Relaxed structures: Cm InGa3N4(010) [wurtzite (11-20)] on Fm-3m CsF(110)

2 cells of InGa3N4(010) on 5 of CsF(110), with [001] along [001]; the film is strained by +4.8% and −1.4% in the plane and −1.2% along its normal. The learned potential PET-MAD placed the film on the substrate, for up to three pairs of terminations. DFT then relaxed up to 6 Å on each side of the interface, with the rest of the substrate held and the rest of the film rigid, and the same atoms of each slab alone.

The interface (45 Cs, 45 F, 84 Ga, 28 In and 112 N atoms), relaxed in r2SCAN+rVV10:
314
Lattice="0 5.9507 0 -21.0388 0 0 0 0 53.76" pbc="T T F"
Cs -16.832 0.001 6.782
Cs -12.625 0.001 6.782
Cs -8.417 0.001 6.782
Cs -4.209 0.001 6.782
Cs -0.002 0.001 6.782
F -21.026 2.971 6.982
F -16.819 2.971 6.982
F -12.611 2.971 6.982
F -8.403 2.971 6.982
F -4.196 2.971 6.982
F -18.942 0.006 8.748
F -14.734 0.006 8.748
F -10.526 0.006 8.748
F -6.319 0.006 8.748
F -2.111 0.006 8.748
Cs -18.922 2.983 8.899
Cs -14.715 2.983 8.899
Cs -10.507 2.983 8.899
Cs -6.299 2.983 8.899
Cs -2.091 2.983 8.899
Cs -16.844 0 10.991
Cs -12.636 0 10.991
Cs -8.428 0 10.991
Cs -4.221 0 10.991
Cs -0.013 0 10.991
F -21.036 2.975 11.048
F -16.828 2.975 11.048
F -12.62 2.975 11.048
F -8.413 2.975 11.048
F -4.205 2.975 11.048
F -18.935 0 13.126
F -14.727 0 13.126
F -10.519 0 13.126
F -6.312 0 13.126
F -2.104 0 13.126
Cs -18.935 2.975 13.126
Cs -14.727 2.975 13.126
Cs -10.519 2.975 13.126
Cs -6.312 2.975 13.126
Cs -2.104 2.975 13.126
Cs -16.831 0 15.23
Cs -12.623 0 15.23
Cs -8.415 0 15.23
Cs -4.208 0 15.23
Cs 0 0 15.23
F -16.831 2.975 15.23
F -12.623 2.975 15.23
F -8.415 2.975 15.23
F -4.208 2.975 15.23
F 0 2.975 15.23
F -18.935 0 17.334
F -14.727 0 17.334
F -10.519 0 17.334
F -6.312 0 17.334
F -2.104 0 17.334
Cs -18.935 2.975 17.334
Cs -14.727 2.975 17.334
Cs -10.519 2.975 17.334
Cs -6.312 2.975 17.334
Cs -2.104 2.975 17.334
Cs -8.476 0.106 19.427
Cs -4.151 0.187 19.408
Cs -16.777 5.76 19.439
Cs -12.635 5.824 19.421
F -12.627 2.84 19.526
F -0.07 2.967 19.512
Cs -0.061 5.935 19.456
F -16.701 2.783 19.558
F -8.406 3.081 19.567
F -4.129 3.172 19.591
F -6.246 0.432 21.346
F -18.965 5.75 21.305
Cs -18.913 2.685 21.417
F -10.634 0.032 21.473
Cs -6.306 3.398 21.542
F -14.626 5.463 21.515
F -2.206 0.275 21.602
Cs -14.65 2.493 21.716
Cs -10.576 3.044 21.683
Cs -2.066 3.209 21.724
Cs -8.385 0.576 23.349
Cs -16.813 5.177 23.482
F -8.35 3.757 23.585
Cs -4.463 0.571 23.675
Cs -0.231 0.064 23.822
F -19.314 4.046 23.771
Cs -12.656 5.546 23.814
F -16.055 1.701 24.196
F -10.757 1.525 24.323
F -2.948 4.4 24.273
N -2.719 1.898 25.711
N -13.271 1.966 25.695
In -8.8 3.734 25.716
N -18.572 1.687 25.828
In -19.296 3.634 25.85
N -10.851 3.932 25.899
N -7.981 1.826 25.969
Ga -16.717 1.994 25.985
Ga -11.411 2.126 26.016
Ga -3.47 3.646 25.956
N -5.373 3.772 25.978
N -0.316 3.847 26.003
N -15.949 3.764 26.072
Ga -14.128 3.519 26.242
Ga -6.224 2.148 26.34
Ga -0.986 2.16 26.321
N -8.008 4.977 27.306
Ga -19.208 0.825 27.41
In -13.961 0.808 27.353
Ga -8.732 0.841 27.431
In -3.42 0.797 27.381
Ga -6.076 4.873 27.441
N -18.536 4.951 27.356
N -16.086 0.837 27.47
N -5.532 0.826 27.543
N -0.202 0.836 27.514
N -10.733 0.88 27.461
N -13.326 4.733 27.498
N -2.818 4.707 27.475
Ga -16.604 4.87 27.489
Ga -11.356 4.867 27.47
Ga -0.864 4.855 27.524
N -13.271 1.985 29.032
N -2.736 1.986 29.041
In -19.2 3.825 29.047
In -8.686 3.845 29.013
N -18.618 1.749 29.078
Ga -16.656 1.835 29.088
N -8.103 1.762 29.093
Ga -11.328 1.893 29.092
N -16 3.799 29.124
Ga -13.998 3.792 29.126
N -10.821 3.844 29.102
N -5.488 3.799 29.098
Ga -3.479 3.791 29.085
N -0.3 3.829 29.131
Ga -6.154 1.844 29.153
Ga -0.803 1.891 29.158
Ga -19.248 0.829 30.691
N -16.101 0.845 30.692
In -13.968 0.85 30.69
N -10.727 0.816 30.692
Ga -8.728 0.829 30.691
N -5.582 0.845 30.692
In -3.449 0.85 30.69
N -0.208 0.816 30.692
N -13.363 4.744 30.691
N -2.844 4.744 30.691
Ga -16.581 4.836 30.692
Ga -11.406 4.811 30.692
Ga -6.062 4.836 30.692
Ga -0.887 4.811 30.692
N -18.511 4.979 30.691
N -7.991 4.979 30.691
N -18.623 1.768 32.303
Ga -16.666 1.836 32.304
N -8.104 1.768 32.303
Ga -6.146 1.836 32.304
Ga -11.322 1.861 32.304
Ga -0.802 1.861 32.304
N -13.251 2.004 32.303
N -2.732 2.004 32.303
In -19.228 3.825 32.303
N -15.987 3.791 32.304
Ga -13.988 3.805 32.303
N -10.841 3.82 32.305
In -8.709 3.825 32.303
N -5.468 3.791 32.304
Ga -3.469 3.805 32.303
N -0.322 3.82 32.305
Ga -19.248 0.829 33.916
N -16.101 0.845 33.917
In -13.968 0.85 33.915
N -10.727 0.816 33.916
Ga -8.728 0.829 33.916
N -5.582 0.845 33.917
In -3.449 0.85 33.915
N -0.208 0.816 33.916
N -13.363 4.744 33.915
N -2.844 4.744 33.915
Ga -16.581 4.836 33.916
Ga -11.406 4.811 33.917
Ga -6.062 4.836 33.916
Ga -0.887 4.811 33.917
N -18.511 4.979 33.915
N -7.991 4.979 33.915
N -18.623 1.768 35.528
Ga -16.666 1.836 35.529
N -8.104 1.768 35.528
Ga -6.146 1.836 35.529
Ga -11.322 1.861 35.529
Ga -0.802 1.861 35.529
N -13.251 2.004 35.527
N -2.732 2.004 35.527
In -19.228 3.825 35.527
N -15.987 3.791 35.529
Ga -13.988 3.805 35.528
N -10.841 3.82 35.529
In -8.709 3.825 35.527
N -5.468 3.791 35.529
Ga -3.469 3.805 35.528
N -0.322 3.82 35.529
Ga -19.248 0.829 37.14
N -16.101 0.845 37.141
In -13.968 0.85 37.139
N -10.727 0.816 37.141
Ga -8.728 0.829 37.14
N -5.582 0.845 37.141
In -3.449 0.85 37.139
N -0.208 0.816 37.141
N -13.363 4.744 37.14
N -2.844 4.744 37.14
Ga -16.581 4.836 37.141
Ga -11.406 4.811 37.141
Ga -6.062 4.836 37.141
Ga -0.887 4.811 37.141
N -18.511 4.979 37.14
N -7.991 4.979 37.14
N -18.623 1.768 38.752
Ga -16.666 1.836 38.753
N -8.104 1.768 38.752
Ga -6.146 1.836 38.753
Ga -11.322 1.861 38.753
Ga -0.802 1.861 38.753
N -13.251 2.004 38.752
N -2.732 2.004 38.752
In -19.228 3.825 38.752
N -15.987 3.791 38.753
Ga -13.988 3.805 38.752
N -10.841 3.82 38.754
In -8.709 3.825 38.752
N -5.468 3.791 38.753
Ga -3.469 3.805 38.752
N -0.322 3.82 38.754
Ga -19.248 0.829 40.364
N -16.101 0.845 40.366
In -13.968 0.85 40.364
N -10.727 0.816 40.365
Ga -8.728 0.829 40.364
N -5.582 0.845 40.366
In -3.449 0.85 40.364
N -0.208 0.816 40.365
N -13.363 4.744 40.364
N -2.844 4.744 40.364
Ga -16.581 4.836 40.365
Ga -11.406 4.811 40.366
Ga -6.062 4.836 40.365
Ga -0.887 4.811 40.366
N -18.511 4.979 40.364
N -7.991 4.979 40.364
N -18.623 1.768 41.977
Ga -16.666 1.836 41.978
N -8.104 1.768 41.977
Ga -6.146 1.836 41.978
Ga -11.322 1.861 41.977
Ga -0.802 1.861 41.977
N -13.251 2.004 41.976
N -2.732 2.004 41.976
In -19.228 3.825 41.976
N -15.987 3.791 41.978
Ga -13.988 3.805 41.977
N -10.841 3.82 41.978
In -8.709 3.825 41.976
N -5.468 3.791 41.978
Ga -3.469 3.805 41.977
N -0.322 3.82 41.978
Ga -11.401 4.82 43.538
Ga -0.882 4.82 43.538
Ga -16.594 4.859 43.546
Ga -6.075 4.859 43.546
Ga -19.252 0.807 43.557
N -10.739 0.818 43.553
Ga -8.733 0.807 43.557
N -0.219 0.818 43.553
N -16.092 0.857 43.569
In -13.955 0.861 43.611
N -5.573 0.857 43.569
In -3.436 0.861 43.611
N -13.363 4.738 43.594
N -2.844 4.738 43.594
N -18.529 4.946 43.636
N -8.01 4.946 43.636
N -10.807 3.783 45.14
N -0.287 3.783 45.14
N -18.585 1.745 45.184
N -8.066 1.745 45.184
Ga -16.63 1.871 45.21
Ga -11.324 1.875 45.197
Ga -6.111 1.871 45.21
Ga -0.805 1.875 45.197
N -15.982 3.817 45.204
N -5.462 3.817 45.204
N -13.257 2.014 45.297
N -2.738 2.014 45.297
In -19.21 3.77 45.33
Ga -13.975 3.824 45.263
In -8.691 3.77 45.33
Ga -3.455 3.824 45.263
Ga -19.327 0.586 46.53
Ga -8.808 0.586 46.53
Ga -11.468 5.019 46.456
Ga -0.948 5.019 46.456
Ga -16.722 5.085 46.507
Ga -6.203 5.085 46.507
N -10.649 0.741 46.615
N -0.13 0.741 46.615
N -16.066 0.863 46.737
N -5.547 0.863 46.737
In -14.031 0.729 46.794
In -3.512 0.729 46.794
N -13.254 4.757 46.799
N -2.735 4.757 46.799
N -18.505 4.927 46.945
N -7.986 4.927 46.945

The strained slab of Cm InGa3N4(010) [wurtzite (11-20)] alone (84 Ga, 28 In and 112 N atoms), relaxed in r2SCAN+rVV10:
224
Lattice="0 5.9507 0 -21.0388 0 0 0 0 34.56" pbc="T T F"
N -13.247 1.948 6.663
N -2.727 1.949 6.663
N -18.529 1.797 6.83
N -8.009 1.797 6.83
In -19.29 3.725 6.788
In -8.771 3.725 6.788
N -10.808 3.83 6.892
N -0.289 3.83 6.892
N -15.915 3.71 7.009
N -5.396 3.71 7.009
Ga -11.467 2.105 7.115
Ga -0.948 2.105 7.115
Ga -14.071 3.558 7.083
Ga -3.552 3.558 7.083
Ga -16.742 2.04 7.169
Ga -6.223 2.04 7.169
In -13.951 0.791 8.281
In -3.432 0.791 8.281
N -18.521 4.99 8.309
N -8.002 4.99 8.309
Ga -19.239 0.849 8.355
N -10.724 0.834 8.422
Ga -8.719 0.849 8.355
N -0.204 0.834 8.422
N -13.326 4.717 8.433
N -2.806 4.717 8.433
Ga -16.591 4.849 8.417
Ga -11.369 4.843 8.411
Ga -6.072 4.849 8.417
Ga -0.85 4.843 8.411
N -16.067 0.802 8.479
N -5.547 0.802 8.478
N -18.623 1.758 10.029
N -8.104 1.758 10.029
N -13.27 1.971 9.979
N -2.75 1.971 9.979
In -19.215 3.834 9.99
In -8.695 3.834 9.99
Ga -16.664 1.836 10.077
Ga -6.144 1.836 10.077
Ga -11.335 1.882 10.068
Ga -0.816 1.882 10.068
N -16.001 3.789 10.068
Ga -13.993 3.78 10.055
N -10.83 3.829 10.056
N -5.482 3.789 10.068
Ga -3.474 3.78 10.055
N -0.311 3.829 10.056
Ga -19.25 0.825 11.638
N -16.103 0.841 11.639
In -13.97 0.845 11.637
N -10.729 0.811 11.639
Ga -8.73 0.825 11.638
N -5.583 0.841 11.639
In -3.451 0.845 11.637
N -0.21 0.811 11.639
N -13.365 4.739 11.638
N -2.846 4.739 11.638
Ga -16.583 4.832 11.639
Ga -11.408 4.807 11.639
Ga -6.064 4.832 11.639
Ga -0.889 4.807 11.639
N -18.512 4.975 11.637
N -7.993 4.975 11.637
N -18.625 1.764 13.25
N -8.106 1.764 13.25
N -13.253 2 13.25
N -2.733 2 13.25
In -19.23 3.821 13.249
In -8.71 3.821 13.249
Ga -16.668 1.832 13.251
Ga -6.148 1.832 13.251
Ga -11.323 1.857 13.251
Ga -0.804 1.857 13.251
N -15.989 3.787 13.251
Ga -13.99 3.8 13.25
N -10.843 3.816 13.251
N -5.47 3.787 13.251
Ga -3.471 3.8 13.25
N -0.324 3.816 13.251
Ga -19.25 0.825 14.862
N -16.103 0.841 14.864
In -13.97 0.845 14.862
N -10.729 0.811 14.863
Ga -8.73 0.825 14.862
N -5.583 0.841 14.864
In -3.451 0.845 14.862
N -0.21 0.811 14.863
N -13.365 4.739 14.862
N -2.846 4.739 14.862
Ga -16.583 4.832 14.863
Ga -11.408 4.807 14.863
Ga -6.064 4.832 14.863
Ga -0.889 4.807 14.863
N -18.512 4.975 14.862
N -7.993 4.975 14.862
N -18.625 1.764 16.474
Ga -16.668 1.832 16.476
N -8.106 1.764 16.474
Ga -6.148 1.832 16.476
Ga -11.323 1.857 16.475
Ga -0.804 1.857 16.475
N -13.253 2 16.474
N -2.733 2 16.474
In -19.23 3.821 16.474
N -15.989 3.787 16.475
Ga -13.99 3.8 16.475
N -10.843 3.816 16.476
In -8.71 3.821 16.474
N -5.47 3.787 16.475
Ga -3.471 3.8 16.475
N -0.324 3.816 16.476
Ga -19.25 0.825 18.087
N -16.103 0.841 18.088
In -13.97 0.845 18.086
N -10.729 0.811 18.088
Ga -8.73 0.825 18.087
N -5.583 0.841 18.088
In -3.451 0.845 18.086
N -0.21 0.811 18.088
N -13.365 4.739 18.087
N -2.846 4.739 18.087
Ga -16.583 4.832 18.087
Ga -11.408 4.807 18.088
Ga -6.064 4.832 18.087
Ga -0.889 4.807 18.088
N -18.512 4.975 18.086
N -7.993 4.975 18.086
N -18.625 1.764 19.699
Ga -16.668 1.832 19.7
N -8.106 1.764 19.699
Ga -6.148 1.832 19.7
Ga -11.323 1.857 19.7
Ga -0.804 1.857 19.7
N -13.253 2 19.699
N -2.733 2 19.699
In -19.23 3.821 19.698
N -15.989 3.787 19.7
Ga -13.99 3.8 19.699
N -10.843 3.816 19.7
In -8.71 3.821 19.698
N -5.47 3.787 19.7
Ga -3.471 3.8 19.699
N -0.324 3.816 19.7
Ga -19.25 0.825 21.311
N -16.103 0.841 21.313
In -13.97 0.845 21.311
N -10.729 0.811 21.312
Ga -8.73 0.825 21.311
N -5.583 0.841 21.313
In -3.451 0.845 21.311
N -0.21 0.811 21.312
N -13.365 4.739 21.311
N -2.846 4.739 21.311
Ga -16.583 4.832 21.312
Ga -11.408 4.807 21.312
Ga -6.064 4.832 21.312
Ga -0.889 4.807 21.312
N -18.512 4.975 21.311
N -7.993 4.975 21.311
N -18.625 1.764 22.923
Ga -16.668 1.832 22.925
N -8.106 1.764 22.923
Ga -6.148 1.832 22.925
Ga -11.323 1.857 22.924
Ga -0.804 1.857 22.924
N -13.253 2 22.923
N -2.733 2 22.923
In -19.23 3.821 22.923
N -15.989 3.787 22.924
Ga -13.99 3.8 22.924
N -10.843 3.816 22.925
In -8.71 3.821 22.923
N -5.47 3.787 22.924
Ga -3.471 3.8 22.924
N -0.324 3.816 22.925
Ga -19.254 0.803 24.504
N -10.741 0.814 24.5
Ga -8.735 0.803 24.504
N -0.221 0.814 24.5
N -16.094 0.853 24.516
N -5.575 0.853 24.516
N -13.365 4.734 24.541
N -2.846 4.734 24.541
Ga -11.403 4.816 24.485
Ga -0.884 4.816 24.485
Ga -16.596 4.855 24.493
Ga -6.077 4.855 24.493
In -13.957 0.857 24.558
In -3.438 0.857 24.558
N -18.531 4.942 24.583
N -8.012 4.942 24.583
N -18.587 1.741 26.131
N -8.068 1.741 26.131
Ga -11.326 1.871 26.144
Ga -0.807 1.871 26.144
N -10.809 3.779 26.087
N -0.289 3.779 26.087
Ga -16.632 1.866 26.156
Ga -6.112 1.866 26.156
N -13.259 2.009 26.243
N -2.74 2.009 26.243
N -15.983 3.813 26.151
Ga -13.976 3.82 26.21
N -5.464 3.813 26.151
Ga -3.457 3.82 26.21
In -19.212 3.765 26.276
In -8.693 3.765 26.276
Ga -11.47 5.014 27.403
Ga -0.95 5.014 27.403
Ga -19.329 0.582 27.477
Ga -8.81 0.582 27.477
Ga -16.724 5.08 27.453
Ga -6.205 5.08 27.453
N -10.651 0.737 27.561
N -0.132 0.737 27.561
In -14.033 0.725 27.74
In -3.514 0.725 27.74
N -16.068 0.859 27.684
N -5.549 0.859 27.684
N -13.256 4.753 27.745
N -2.737 4.753 27.745
N -18.507 4.923 27.892
N -7.987 4.923 27.892
